Relaxed surfaces of Ge7Si25 (P1)

Miller indices refer to the conventional cell with roughly a = 7.8 Å, b = 8.7 Å, c = 11.7 Å, alpha = 107.3°, beta = 90.0°, gamma = 116.6°. A slab's termination, or an adsorbate's site, needn't be the most stable one. Unless it was free, the lattice is the bulk crystal's, which may come from another functional.

A (001) slab (7 Ge and 25 Si atoms), relaxed in r2SCAN with the first 16 atoms held:
32
Lattice="7.7623 0 0 3.8815 7.7611 0 0 0 23.5376" pbc="T T F"
Si 3.891 0.009 9.712
Si 3.891 3.861 9.69
Si 7.76 3.869 9.697
Si 11.642 7.76 9.702
Si 1.94 0.03 11.043
Si 5.821 3.838 11.044
Si 1.949 3.874 11.046
Si 9.711 7.756 11.073
Si 1.935 1.948 12.419
Si 5.833 1.93 12.435
Ge 5.8 5.813 12.4
Si 9.73 5.807 12.409
Si 3.878 1.945 13.757
Si 7.772 1.933 13.802
Si 3.864 5.838 13.799
Ge 7.787 5.775 13.804
Ge 1.93 1.292 6.731
Ge 9.688 6.438 6.768
Si 5.813 1.026 7.594
Si 5.806 6.728 7.605
Si 3.775 1.903 8.287
Si 7.852 1.906 8.292
Si 3.781 5.839 8.316
Si 7.838 5.85 8.329
Ge 3.912 3.898 15.209
Si 11.557 7.718 15.191
Ge 4.003 0.025 15.276
Si 7.608 3.857 15.272
Si 5.822 6.805 15.892
Si 9.613 4.783 15.997
Si 5.781 4.553 16.663
Ge 9.764 7.15 16.837

A (001) slab (7 Ge and 25 Si atoms), relaxed in r2SCAN with the first 16 atoms held:
32
Lattice="7.7623 0 0 3.8815 7.7611 0 0 0 23.5235" pbc="T T F"
Ge 1.933 1.931 9.747
Ge 5.822 5.805 9.72
Si 9.705 5.794 9.742
Si 5.831 1.959 9.768
Si 3.902 1.932 11.124
Si 7.742 1.943 11.141
Si 3.862 5.805 11.109
Si 7.783 5.809 11.104
Si 3.877 3.877 12.472
Si 7.77 3.888 12.482
Si 3.876 7.747 12.467
Si 7.77 7.739 12.459
Si 1.946 3.873 13.843
Si 5.819 3.909 13.813
Si 9.7 7.716 13.814
Si 5.828 7.752 13.816
Ge 3.877 0.536 6.657
Si 7.73 3.203 6.926
Ge 3.827 2.986 7.457
Si 7.796 0.951 7.633
Si 2.066 0.023 8.26
Ge 5.721 0.022 8.325
Si 5.903 3.802 8.329
Si 9.545 3.87 8.31
Si 2.068 1.878 15.209
Ge 5.7 1.909 15.231
Si 9.829 5.846 15.245
Si 5.703 5.859 15.229
Si 7.762 6.746 15.916
Ge 7.787 0.962 16.049
Si 3.849 1.232 16.648
Si 3.893 6.371 16.723

A (-212) slab (28 Ge and 100 Si atoms), relaxed in r2SCAN with the first 64 atoms held:
128
Lattice="13.9907 0 0 4.3077 14.9126 0 0 0 24.2483" pbc="T T F"
Ge 5.945 0.31 10.119
Ge 7.007 4.049 10.141
Si 10.786 4.953 10.137
Ge 4.308 6.836 10.141
Si 8.117 7.731 10.121
Si 11.85 8.707 10.136
Si 15.593 9.625 10.147
Ge 5.372 10.539 10.134
Si 9.182 11.51 10.13
Si 12.928 12.423 10.133
Ge 16.65 13.374 10.144
Si 6.501 14.327 10.133
Si 9.7 1.257 10.15
Si 13.466 2.179 10.151
Si 3.223 3.104 10.168
Si 14.532 5.914 10.178
Si 11.839 0.663 10.944
Si 1.622 1.556 10.945
Si 5.362 2.491 10.92
Si 9.179 3.416 10.944
Si 12.933 4.347 10.934
Si 2.675 5.266 10.925
Si 6.49 6.242 10.946
Si 10.259 7.129 10.889
Si 13.989 8.083 10.95
Ge 7.585 9.917 10.94
Si 11.316 10.882 10.908
Si 15.049 11.778 10.945
Si 8.621 13.661 10.911
Si 12.425 14.593 10.932
Si 3.73 9.013 10.96
Ge 4.873 12.775 10.956
Si 11.849 0.628 13.305
Si 1.601 1.546 13.316
Ge 5.371 2.461 13.303
Si 9.181 3.432 13.299
Si 12.927 4.345 13.302
Ge 2.658 5.296 13.313
Si 6.5 6.248 13.302
Ge 10.251 7.144 13.288
Si 14.006 8.092 13.319
Si 3.782 9.014 13.32
Si 7.529 9.939 13.337
Ge 11.313 10.883 13.31
Si 15.092 11.787 13.306
Si 4.847 12.748 13.347
Ge 8.614 13.671 13.31
Si 12.423 14.565 13.29
Si 13.988 0.005 14.119
Si 3.729 0.934 14.129
Ge 7.584 1.839 14.109
Si 11.315 2.804 14.077
Si 15.048 3.7 14.114
Ge 4.872 4.697 14.125
Si 8.619 5.582 14.08
Si 12.424 6.515 14.101
Si 16.145 7.498 14.113
Si 5.928 8.39 14.114
Si 9.669 9.326 14.089
Si 13.486 10.251 14.113
Si 3.248 11.182 14.104
Si 6.982 12.1 14.094
Si 10.797 13.077 14.115
Si 14.565 13.963 14.058
Ge 5.976 8.407 6.503
Ge 0.071 0.023 6.609
Si 7.602 1.833 6.579
Ge 15.005 3.681 6.559
Ge 12.384 6.568 6.572
Ge 6.996 12.124 6.599
Si 13.483 10.188 6.674
Si 3.813 0.809 7.529
Si 4.892 4.637 7.473
Si 8.654 5.574 7.51
Si 2.191 7.401 7.536
Si 9.784 9.3 7.548
Si 3.305 11.131 7.525
Si 10.821 12.988 7.496
Si 14.578 13.94 7.491
Si 11.355 2.753 7.566
Si 6.09 0.355 7.66
Ge 3.136 3.074 7.72
Si 7.074 3.88 7.674
Si 10.891 5.029 7.743
Ge 14.461 5.805 7.729
Si 4.463 6.918 7.689
Si 8.005 7.8 7.728
Si 12.001 8.67 7.747
Si 5.524 10.506 7.674
Si 9.049 11.5 7.74
Si 13.009 12.243 7.734
Si 16.829 13.411 7.695
Si 6.41 14.182 7.748
Si 9.585 1.247 7.757
Si 13.566 2.107 7.761
Si 15.525 9.633 7.758
Si 13.857 0.069 16.505
Si 3.778 0.95 16.529
Ge 11.449 2.769 16.545
Si 14.989 3.618 16.505
Ge 8.481 5.518 16.541
Si 12.391 6.664 16.485
Si 2.297 7.422 16.506
Si 5.798 8.298 16.517
Ge 9.806 9.424 16.527
Si 13.38 10.15 16.509
Si 17.179 11.345 16.495
Ge 7.13 12.105 16.541
Si 10.693 12.975 16.505
Ge 14.682 13.961 16.508
Si 7.462 2.046 16.559
Si 4.95 4.773 16.571
Si 8.069 7.844 16.733
Si 5.351 10.565 16.745
Si 12.919 12.407 16.735
Si 9.632 1.279 16.794
Si 3.264 3.198 16.765
Si 10.785 5.022 16.754
Si 14.557 5.886 16.757
Si 15.623 9.639 16.771
Si 6.369 14.324 16.776
Si 5.973 0.306 16.877
Si 13.516 2.133 17.643
Si 4.305 6.817 17.607
Si 16.762 13.399 17.621
Si 6.926 4.051 17.69
Ge 11.864 8.68 17.74
Ge 9.207 11.508 17.779

A (02-3) slab (28 Ge and 100 Si atoms), relaxed in r2SCAN with the first 64 atoms held:
128
Lattice="7.7623 0 0 -3.8771 26.881 0 0 0 24.255" pbc="T T F"
Ge 3.908 0.025 10.119
Si 1.943 3.396 10.131
Si 0.026 6.709 10.138
Si 3.867 6.708 10.132
Si 1.929 10.059 10.148
Si 5.846 10.092 10.119
Si -1.928 16.791 10.145
Si 0.028 20.132 10.129
Si 3.868 20.111 10.128
Ge 1.98 23.482 10.14
Si 5.832 3.374 10.159
Si 0.014 13.444 10.152
Si 3.882 13.474 10.188
Si 1.945 16.795 10.191
Si -1.961 23.528 10.16
Si 3.871 26.873 10.173
Si 0.012 4.489 10.932
Si 3.881 4.478 10.933
Si 1.947 7.83 10.912
Ge 5.827 7.843 10.933
Si 0.011 11.203 10.894
Ge 3.883 11.201 10.945
Si -1.925 14.562 10.939
Si 0.002 17.909 10.939
Si 3.895 17.894 10.942
Si 1.956 21.224 10.934
Ge -1.942 21.257 10.923
Ge 1.921 1.149 10.961
Si 5.851 1.145 10.951
Si 1.94 14.565 10.962
Ge -0.006 24.625 10.968
Si 3.903 24.655 10.962
Si 5.832 1.111 13.314
Si 3.866 4.431 13.297
Si 0.026 4.451 13.298
Ge 1.978 7.801 13.308
Si 5.8 7.848 13.328
Ge 0.029 11.225 13.288
Si 3.869 11.192 13.342
Si -1.936 14.596 13.3
Si 1.953 14.574 13.328
Si -0.012 17.908 13.3
Si 3.909 17.91 13.307
Si -1.95 21.259 13.316
Si 1.967 21.293 13.287
Si 3.898 24.645 13.321
Si 1.943 1.115 13.36
Si 0.003 24.674 13.357
Si 0 2.228 14.108
Si 3.893 2.213 14.111
Si 1.954 5.543 14.103
Ge 5.819 5.577 14.092
Ge -0.007 8.944 14.136
Si 3.901 8.974 14.131
Si 1.972 12.345 14.12
Ge 5.805 12.349 14.13
Si 0.002 15.679 14.102
Si 3.896 15.689 14.1
Si -1.932 19.031 14.081
Ge 1.948 19.043 14.102
Ge 0.004 22.401 14.114
Si 3.895 22.404 14.062
Si -1.939 25.765 14.131
Si 1.959 25.763 14.107
Ge 5.807 12.344 6.517
Ge 3.911 15.759 6.517
Si 1.923 5.572 6.634
Si 1.875 25.773 6.65
Si 3.837 2.274 6.717
Si 0.005 22.415 6.692
Si -1.957 19.099 6.778
Si -0.096 8.911 7.406
Si 3.915 8.943 7.394
Si 5.799 5.623 7.547
Si 1.937 12.493 7.538
Si 3.745 22.495 7.54
Si -1.894 25.876 7.533
Si 0.03 2.355 7.565
Si -0.112 15.787 7.583
Si 1.826 19.165 7.577
Ge 7.618 0.001 7.722
Si 3.997 0.119 7.666
Si 5.689 3.323 7.742
Si 2.057 3.468 7.741
Si 3.732 6.658 7.725
Ge 1.901 10.125 7.681
Si 5.805 10.23 7.742
Ge 4.007 13.581 7.745
Si -2.095 16.944 7.741
Si 3.918 20.172 7.743
Si -0.162 20.307 7.73
Ge -1.879 23.518 7.705
Si 1.758 23.65 7.686
Si 0.119 6.632 7.755
Si -0.16 13.456 7.754
Ge 2.015 16.808 7.756
Si 0.148 2.278 16.508
Si 3.784 2.293 16.497
Si 1.86 5.506 16.482
Si 4.024 8.943 16.526
Si 1.967 12.242 16.52
Si 0.166 15.655 16.489
Si 3.8 15.685 16.494
Ge -2.013 19.048 16.526
Ge 3.782 22.29 16.51
Si 1.986 25.604 16.499
Si -1.898 25.725 16.535
Si 5.966 5.623 16.569
Si -0.111 8.844 16.584
Si 5.851 12.09 16.582
Si 2.091 18.929 16.562
Si 0.168 22.41 16.579
Si 5.851 3.315 16.72
Si 3.877 6.623 16.691
Si 1.925 9.928 16.731
Si -1.883 16.691 16.694
Si 0.108 20.083 16.741
Si -1.919 23.401 16.747
Si 3.97 0.009 16.773
Si 3.957 13.391 16.798
Si -0.013 13.377 16.874
Si 3.882 26.875 16.885
Si 5.852 9.988 17.629
Ge 1.973 3.385 17.698
Ge 0.087 6.683 17.683
Ge 1.966 16.766 17.714
Ge 3.865 20.123 17.748
Ge 1.997 23.521 17.754

A (02-3) slab (28 Ge and 100 Si atoms), relaxed in r2SCAN with the first 64 atoms held:
128
Lattice="7.7623 0 0 -3.8771 26.881 0 0 0 24.255" pbc="T T F"
Ge 3.908 0.025 10.119
Si 1.943 3.396 10.131
Si 0.026 6.709 10.138
Si 3.867 6.708 10.132
Si 1.929 10.059 10.148
Si 5.846 10.092 10.119
Si -1.928 16.791 10.145
Si 0.028 20.132 10.129
Si 3.868 20.111 10.128
Ge 1.98 23.482 10.14
Si 5.832 3.374 10.159
Si 0.014 13.444 10.152
Si 3.882 13.474 10.188
Si 1.945 16.795 10.191
Si -1.961 23.528 10.16
Si 3.871 26.873 10.173
Si 0.012 4.489 10.932
Si 3.881 4.478 10.933
Si 1.947 7.83 10.912
Ge 5.827 7.843 10.933
Si 0.011 11.203 10.894
Ge 3.883 11.201 10.945
Si -1.925 14.562 10.939
Si 0.002 17.909 10.939
Si 3.895 17.894 10.942
Si 1.956 21.224 10.934
Ge -1.942 21.257 10.923
Ge 1.921 1.149 10.961
Si 5.851 1.145 10.951
Si 1.94 14.565 10.962
Ge -0.006 24.625 10.968
Si 3.903 24.655 10.962
Si 5.832 1.111 13.314
Si 3.866 4.431 13.297
Si 0.026 4.451 13.298
Ge 1.978 7.801 13.308
Si 5.8 7.848 13.328
Ge 0.029 11.225 13.288
Si 3.869 11.192 13.342
Si -1.936 14.596 13.3
Si 1.953 14.574 13.328
Si -0.012 17.908 13.3
Si 3.909 17.91 13.307
Si -1.95 21.259 13.316
Si 1.967 21.293 13.287
Si 3.898 24.645 13.321
Si 1.943 1.115 13.36
Si 0.003 24.674 13.357
Si 0 2.228 14.108
Si 3.893 2.213 14.111
Si 1.954 5.543 14.103
Ge 5.819 5.577 14.092
Ge -0.007 8.944 14.136
Si 3.901 8.974 14.131
Si 1.972 12.345 14.12
Ge 5.805 12.349 14.13
Si 0.002 15.679 14.102
Si 3.896 15.689 14.1
Si -1.932 19.031 14.081
Ge 1.948 19.043 14.102
Ge 0.004 22.401 14.114
Si 3.895 22.404 14.062
Si -1.939 25.765 14.131
Si 1.959 25.763 14.107
Ge 5.806 12.33 6.519
Ge 3.903 15.746 6.505
Si 1.928 5.571 6.641
Si 3.838 2.276 6.734
Si 0.007 22.424 6.664
Si 1.87 25.77 6.655
Si -1.955 19.097 6.871
Si -0.09 8.91 7.352
Si 3.922 8.943 7.381
Si 5.804 5.624 7.538
Si 1.94 12.483 7.531
Si 3.752 22.504 7.519
Si -1.897 25.874 7.531
Si 0.03 2.352 7.553
Si -0.108 15.769 7.57
Si 1.828 19.154 7.57
Ge 7.615 -0.003 7.723
Si 3.995 0.116 7.667
Si 5.695 3.325 7.745
Si 2.055 3.468 7.745
Si 3.737 6.66 7.726
Ge 1.903 10.116 7.684
Si 5.813 10.219 7.749
Ge 4.011 13.572 7.744
Si -2.1 16.915 7.741
Si 3.905 20.185 7.745
Si -0.143 20.326 7.731
Ge -1.872 23.517 7.708
Si 1.757 23.646 7.685
Si 0.122 6.637 7.753
Si -0.161 13.441 7.754
Ge 2.017 16.797 7.759
Si 0.14 2.294 16.509
Si 3.775 2.3 16.496
Si 1.854 5.514 16.48
Si 4.018 8.954 16.527
Si 1.967 12.252 16.519
Si 0.161 15.66 16.49
Si 3.795 15.688 16.488
Ge -2.018 19.056 16.527
Ge 3.774 22.296 16.507
Si 1.964 25.61 16.493
Si -1.899 25.735 16.538
Si 5.961 5.635 16.568
Si -0.116 8.856 16.581
Si 5.841 12.105 16.578
Si 2.09 18.935 16.561
Si 0.163 22.422 16.578
Si 5.839 3.327 16.726
Si 3.871 6.633 16.697
Si 1.921 9.941 16.749
Si -1.888 16.699 16.701
Si 0.106 20.094 16.744
Si -1.928 23.411 16.749
Si 3.958 0.022 16.837
Si 7.746 0.002 16.822
Si -0.018 13.381 16.876
Si 3.95 13.401 16.851
Si 5.85 10.001 17.624
Ge 1.967 3.395 17.701
Ge 0.084 6.694 17.677
Ge 1.965 16.771 17.708
Ge 3.86 20.134 17.747
Ge 1.993 23.53 17.753

A (021) slab (28 Ge and 100 Si atoms), relaxed in r2SCAN with the first 64 atoms held:
128
Lattice="7.7623 0 0 3.8866 26.8865 0 0 0 24.2563" pbc="T T F"
Si 7.772 4.432 10.12
Ge 3.881 4.48 10.14
Si 1.97 7.854 10.118
Ge 5.803 7.865 10.118
Si 3.882 11.192 10.149
Si 9.71 14.527 10.138
Ge 5.827 14.552 10.134
Si 3.902 17.943 10.132
Si 5.822 21.301 10.142
Si 9.72 21.278 10.136
Si 3.884 24.633 10.138
Si 7.778 24.635 10.127
Ge 1.935 1.09 10.155
Si 5.833 1.089 10.19
Si 7.775 11.19 10.164
Ge 7.756 17.939 10.162
Si 5.844 3.331 10.909
Si 3.867 6.737 10.946
Ge 7.79 6.697 10.897
Si 1.951 10.07 10.938
Si 5.824 10.115 10.95
Si 3.867 13.418 10.936
Si 7.789 13.424 10.937
Si 5.801 16.812 10.927
Si 3.896 20.164 10.928
Si 7.765 20.208 10.912
Si 5.835 23.534 10.921
Si 9.708 23.515 10.89
Si 1.927 3.347 10.95
Ge 9.741 16.777 10.964
Si 11.631 26.845 10.97
Si 7.792 26.853 10.951
Si 1.945 3.325 13.306
Ge 5.825 3.349 13.302
Si 3.899 6.741 13.3
Ge 7.753 6.737 13.33
Si 1.955 10.076 13.304
Si 5.819 10.099 13.31
Si 3.882 13.431 13.306
Si 7.775 13.432 13.295
Ge 5.819 16.775 13.323
Si 3.893 20.116 13.288
Ge 7.765 20.164 13.308
Si 5.854 23.539 13.286
Ge 9.687 23.549 13.286
Si 3.897 26.874 13.332
Si 7.766 26.876 13.317
Si 9.717 16.774 13.358
Si 3.865 2.215 14.104
Si 7.786 2.222 14.105
Ge 1.976 5.575 14.132
Si 5.798 5.609 14.095
Si 3.894 8.962 14.096
Si 7.762 9.005 14.08
Si 1.943 12.313 14.059
Si 5.833 12.332 14.089
Si 3.867 15.643 14.138
Si 7.789 15.651 14.119
Si 5.811 19.032 14.118
Si 9.728 19.015 14.077
Ge 3.911 22.381 14.065
Si 7.751 22.421 14.114
Si 5.835 25.755 14.106
Si 9.708 25.799 14.118
Ge 3.9 2.213 6.52
Ge 5.751 19.014 6.488
Ge 5.881 25.751 6.522
Si 5.904 5.497 6.635
Ge 1.997 12.284 6.553
Ge 3.867 15.663 6.584
Si 7.769 22.373 7.239
Si 4.03 8.915 7.387
Si 7.801 8.917 7.39
Si 7.921 2.15 7.523
Si 2.085 5.47 7.515
Si 5.898 12.249 7.538
Si 7.864 15.54 7.522
Si 9.802 18.908 7.496
Si 3.963 22.357 7.522
Si 9.767 25.665 7.533
Ge 7.674 17.906 7.632
Si 2.139 1.007 7.696
Ge 5.796 1.134 7.73
Si 4.09 4.359 7.656
Si 7.748 4.467 7.735
Si 5.913 7.612 7.658
Si 2.036 7.789 7.725
Si 5.76 14.563 7.669
Si 4.039 17.802 7.748
Si 5.889 21.11 7.731
Si 9.719 21.224 7.741
Si 7.696 24.643 7.737
Si 3.838 11.202 7.766
Si 7.946 11.198 7.768
Si 2.113 14.425 7.75
Si 4.07 24.661 7.75
Si 3.804 2.199 16.497
Si 7.916 2.321 16.5
Ge 5.961 5.691 16.548
Ge 7.678 8.938 16.54
Si 4.028 9.033 16.482
Ge 2.115 12.31 16.505
Si 5.735 12.415 16.488
Si 7.655 15.634 16.51
Si 4.046 15.734 16.541
Ge 9.82 19.04 16.53
Si 5.775 19.166 16.513
Si 7.673 22.534 16.49
Si 9.617 25.756 16.506
Si 5.983 25.862 16.515
Si 1.856 5.547 16.601
Ge 4.051 22.394 16.603
Si 5.9 1.188 16.673
Si 3.929 4.513 16.721
Si 2.036 7.873 16.707
Si 7.751 11.311 16.677
Si 9.759 14.674 16.699
Si 7.727 17.955 16.681
Si 9.675 21.409 16.711
Si 3.953 24.764 16.696
Si 3.988 17.922 17.396
Si 1.944 1.126 17.483
Si 7.768 4.437 17.544
Si 7.775 24.665 17.513
Si 5.771 7.865 17.573
Si 5.831 14.536 17.55
Ge 3.987 11.171 17.69
Ge 5.973 21.28 17.738

A (021) slab (28 Ge and 100 Si atoms), relaxed in r2SCAN with the first 64 atoms held:
128
Lattice="7.7623 0 0 3.8866 26.8865 0 0 0 24.2563" pbc="T T F"
Si 7.772 4.432 10.12
Ge 3.881 4.48 10.14
Si 1.97 7.854 10.118
Ge 5.803 7.865 10.118
Si 3.882 11.192 10.149
Si 9.71 14.527 10.138
Ge 5.827 14.552 10.134
Si 3.902 17.943 10.132
Si 5.822 21.301 10.142
Si 9.72 21.278 10.136
Si 3.884 24.633 10.138
Si 7.778 24.635 10.127
Ge 1.935 1.09 10.155
Si 5.833 1.089 10.19
Si 7.775 11.19 10.164
Ge 7.756 17.939 10.162
Si 5.844 3.331 10.909
Si 3.867 6.737 10.946
Ge 7.79 6.697 10.897
Si 1.951 10.07 10.938
Si 5.824 10.115 10.95
Si 3.867 13.418 10.936
Si 7.789 13.424 10.937
Si 5.801 16.812 10.927
Si 3.896 20.164 10.928
Si 7.765 20.208 10.912
Si 5.835 23.534 10.921
Si 9.708 23.515 10.89
Si 1.927 3.347 10.95
Ge 9.741 16.777 10.964
Si 11.631 26.845 10.97
Si 7.792 26.853 10.951
Si 1.945 3.325 13.306
Ge 5.825 3.349 13.302
Si 3.899 6.741 13.3
Ge 7.753 6.737 13.33
Si 1.955 10.076 13.304
Si 5.819 10.099 13.31
Si 3.882 13.431 13.306
Si 7.775 13.432 13.295
Ge 5.819 16.775 13.323
Si 3.893 20.116 13.288
Ge 7.765 20.164 13.308
Si 5.854 23.539 13.286
Ge 9.687 23.549 13.286
Si 3.897 26.874 13.332
Si 7.766 26.876 13.317
Si 9.717 16.774 13.358
Si 3.865 2.215 14.104
Si 7.786 2.222 14.105
Ge 1.976 5.575 14.132
Si 5.798 5.609 14.095
Si 3.894 8.962 14.096
Si 7.762 9.005 14.08
Si 1.943 12.313 14.059
Si 5.833 12.332 14.089
Si 3.867 15.643 14.138
Si 7.789 15.651 14.119
Si 5.811 19.032 14.118
Si 9.728 19.015 14.077
Ge 3.911 22.381 14.065
Si 7.751 22.421 14.114
Si 5.835 25.755 14.106
Si 9.708 25.799 14.118
Ge 3.863 2.25 6.525
Ge 5.729 19.037 6.487
Ge 5.851 25.786 6.523
Si 5.859 5.525 6.637
Ge 1.968 12.31 6.556
Ge 3.839 15.685 6.581
Si 7.762 8.95 7.348
Si 7.743 22.397 7.35
Si 3.99 8.938 7.412
Si 7.889 2.186 7.527
Si 2.041 5.504 7.496
Si 5.865 12.274 7.539
Si 7.836 15.558 7.525
Si 9.778 18.924 7.508
Si 3.938 22.391 7.486
Si 9.745 25.7 7.518
Ge 7.647 17.921 7.633
Si 2.111 1.038 7.707
Ge 5.76 1.166 7.724
Si 4.05 4.391 7.674
Si 7.71 4.501 7.726
Si 5.882 7.639 7.667
Si 1.989 7.816 7.721
Si 5.73 14.586 7.666
Si 5.849 21.126 7.743
Si 9.709 21.239 7.741
Si 7.672 24.684 7.733
Si 3.807 11.226 7.761
Si 7.917 11.224 7.775
Si 2.09 14.447 7.757
Si 4.022 17.82 7.753
Si 4.046 24.689 7.752
Si 3.806 2.195 16.498
Si 7.89 2.323 16.497
Ge 5.955 5.654 16.537
Ge 7.67 8.918 16.542
Si 4.011 9.019 16.478
Ge 2.103 12.271 16.511
Si 5.719 12.396 16.488
Si 4.039 15.617 16.534
Si 7.631 15.599 16.505
Ge 9.731 19.071 16.529
Si 5.853 19.212 16.504
Si 7.666 22.535 16.491
Si 9.604 25.738 16.505
Si 5.979 25.829 16.508
Si 1.835 5.526 16.602
Ge 4.055 22.39 16.595
Si 5.888 1.166 16.681
Si 3.909 4.502 16.734
Si 2.025 7.848 16.707
Si 7.732 11.284 16.686
Si 9.717 14.618 16.75
Si 3.94 24.75 16.712
Si 7.716 17.892 16.818
Si 9.675 21.43 16.754
Si 3.985 17.909 16.887
Si 1.931 1.111 17.407
Si 5.757 7.835 17.528
Si 7.769 24.657 17.542
Si 7.756 4.423 17.58
Si 5.841 14.496 17.609
Ge 3.981 11.147 17.698
Ge 5.967 21.303 17.773

A (1-10) slab (14 Ge and 50 Si atoms), relaxed in r2SCAN with the first 24 atoms held:
64
Lattice="8.6776 0 0 -3.474 11.1111 0 0 0 27.3563" pbc="T T F"
Si -0.869 7.848 11.214
Si 3.47 6.518 11.413
Si 1.744 10.697 11.61
Si -2.598 9.336 11.839
Si 7.799 2.427 12.04
Ge 3.47 1.085 12.274
Si 1.742 5.327 12.505
Ge 6.064 3.937 12.709
Si 4.367 8.112 12.906
Si -0.012 6.78 13.148
Si -1.731 10.929 13.348
Ge 2.588 9.587 13.549
Si 4.316 2.727 13.807
Ge 0.02 1.353 13.968
Si -1.732 5.578 14.224
Si 2.629 4.254 14.409
Si 0.831 8.389 14.652
Si 5.221 7.071 14.846
Ge 6.916 0.143 15.102
Si -0.87 9.898 15.288
Ge 0.893 3.025 15.509
Si 5.171 1.659 15.726
Si 3.47 5.879 15.89
Si -0.886 4.502 16.141
Ge 2.246 10.663 6.974
Si -0.934 3.142 7.446
Si 2.976 3.969 7.408
Si 1.204 2.432 7.636
Ge -0.206 9.877 8.137
Si -2.355 8.367 8.298
Si 4.063 9.126 8.275
Si 1.862 5.65 8.422
Ge 6.096 1.649 8.509
Si 1.797 0.542 8.847
Si -0.237 4.844 8.918
Si 4.382 3.288 9.184
Si 2.624 7.614 9.491
Si -1.868 6.408 9.643
Si 5.241 10.473 9.925
Si 0.84 9.041 10.155
Si 2.626 2.209 10.325
Si 6.946 0.8 10.583
Si 5.157 5.022 10.675
Ge 0.828 3.751 10.93
Si -2.547 8.654 16.392
Si 1.711 7.307 16.616
Si 3.433 0.419 16.713
Si 4.365 10.157 17.016
Si 6.03 3.319 17.183
Si 1.744 1.861 17.443
Si 0.116 5.912 17.759
Ge 4.324 4.877 17.875
Si 2.538 9.035 18.106
Si -1.593 7.464 18.303
Si -0.04 0.683 18.499
Si 0.869 10.663 18.733
Si 2.818 3.316 18.966
Ge 7.191 2.544 19.216
Si -1.141 9.53 19.293
Si 4.82 1.862 19.401
Si 5.333 6.398 19.491
Si 4.328 8.429 19.464
Ge 0.528 4.46 19.854
Ge -3.056 10.305 20.399

A (1-11) slab (14 Ge and 50 Si atoms), relaxed in r2SCAN with the first 24 atoms held:
64
Lattice="8.6776 0 0 1.7315 12.1479 0 0 0 26.1912" pbc="T T F"
Si 5.201 11.088 10.838
Ge 2.588 3.323 10.999
Si 0.831 1.711 11.234
Ge 8.673 6.196 11.42
Si 6.947 4.544 11.591
Ge 6.063 9.077 11.823
Si 4.325 7.436 11.984
Si 3.457 11.905 12.21
Si 1.714 10.311 12.401
Si 7.807 2.597 12.61
Si 6.075 0.997 12.805
Ge 5.223 5.461 12.969
Ge 3.442 3.822 13.222
Ge 2.59 8.304 13.389
Si 9.52 6.685 13.612
Si 8.674 11.167 13.776
Si 6.945 9.567 14.005
Si 4.34 1.823 14.181
Si 2.603 0.228 14.363
Si 1.697 4.721 14.593
Si 8.678 3.089 14.762
Si 7.832 7.607 14.971
Ge 6.097 5.972 15.185
Si 5.192 10.403 15.356
Ge 9.275 7.404 7.079
Ge 7.388 11.805 7.171
Si 1.707 0.395 7.767
Si 7.84 3.33 7.841
Si 6.175 9.97 7.945
Si 3.843 1.067 7.965
Si 9.092 5.27 8.247
Si 7.121 7.84 8.241
Si 4.045 10.47 8.631
Ge 2.297 8.755 8.723
Si 5.514 6.294 8.938
Si 8.69 1.417 9.052
Si 8.693 11.907 9.253
Si 6.214 4.113 9.36
Si 4.42 2.556 9.638
Si 3.473 6.987 9.839
Si 1.838 5.331 10.045
Si 9.501 9.88 10.248
Si 7.814 8.244 10.484
Si 5.234 0.547 10.65
Si 3.465 8.767 15.573
Si 0.886 1.086 15.685
Si 9.576 11.62 15.912
Si 6.878 3.947 16.102
Si 5.221 2.306 16.311
Si 4.268 6.782 16.558
Si 2.454 5.235 16.787
Si 1.645 9.58 16.914
Si 8.662 7.873 17.17
Ge 3.152 3.02 17.294
Ge 6.358 0.543 17.458
Si 6.208 11.117 17.559
Si 6.684 8.892 17.923
Si 1.515 1.408 17.965
Si 8.215 3.991 17.974
Si 3.449 9.808 18.361
Ge 0.882 5.963 18.527
Si 4.769 7.878 18.589
Si 4.426 11.755 18.964
Ge 8.026 1.873 19.102
